Relaxed structures from a DFT study of the aqueous oxidation of the Si-Si bond of Si(OH)3-SiH3 (a cluster model of silicon) by Br2; 3 further explicit waters, one-step oxidation

They can include metastable forms and fragments. Learned potentials proposed many of the starting structures.

The reactants' complex (2 Br, 12 H, 6 O and 2 Si atoms, singlet), relaxed in B3LYP-D4 in a continuum of water:
22
pbc="F F F"
O -1.864 -0.587 0.527
Si -0.272 -0.922 0.483
O 0.433 -0.945 1.979
O 0.498 0.341 -0.278
Si 0.035 -2.938 -0.668
Br -0.415 0.911 -2.632
Br -1.247 1.445 -4.792
O -2.646 1.867 1.232
O 3.097 0.183 -0.67
O -0.184 2.905 0.63
H 0.146 -1.614 2.619
H -2.833 1.944 2.18
H 1.493 0.279 -0.409
H 1.487 -3.172 -0.881
H -0.639 -2.895 -1.992
H -0.517 -4.077 0.112
H -2.187 0.312 0.826
H -1.791 2.348 1.095
H 3.305 -0.569 -1.248
H 3.579 0 0.153
H 0.171 2.039 0.332
H 0.351 3.146 1.401

The products' complex (2 Br, 12 H, 6 O and 2 Si atoms, singlet), relaxed in B3LYP-D4 in a continuum of water:
22
pbc="F F F"
O 0.282 0.95 0.245
Si 0.472 0.195 -1.207
O 0.579 -1.408 -0.844
O 1.89 0.63 -1.859
Si -2.332 0.939 -2.499
Br 1.975 -1.578 3.562
Br -2.468 -0.057 1.496
O 2.077 1.135 2.025
O -0.77 0.503 -2.178
O -0.253 -2.265 1.451
H -0.589 0.795 0.709
H 0.663 -2.073 -1.546
H 1.984 1.485 -2.306
H -3.221 -0.225 -2.292
H -2.727 2.057 -1.614
H -2.383 1.369 -3.915
H 2.042 0.269 2.568
H 1.885 1.879 2.627
H 1.337 1.095 1.296
H -1.029 -1.622 1.591
H 0.455 -2.055 2.15
H 0.131 -2.02 0.54

A reactant or product on its own (1 Br, 3 H, 3 O and 1 Si atoms, singlet), relaxed in B3LYP-D4 in a continuum of water:
8
pbc="F F F"
O -0.072 1.128 -1.152
Si 0.011 0.006 0.018
O 0.729 -1.326 -0.567
O -1.49 -0.365 0.51
Br 1.198 0.81 1.752
H 0.734 1.52 -1.522
H 0.936 -2.075 0.015
H -2.046 0.301 0.945
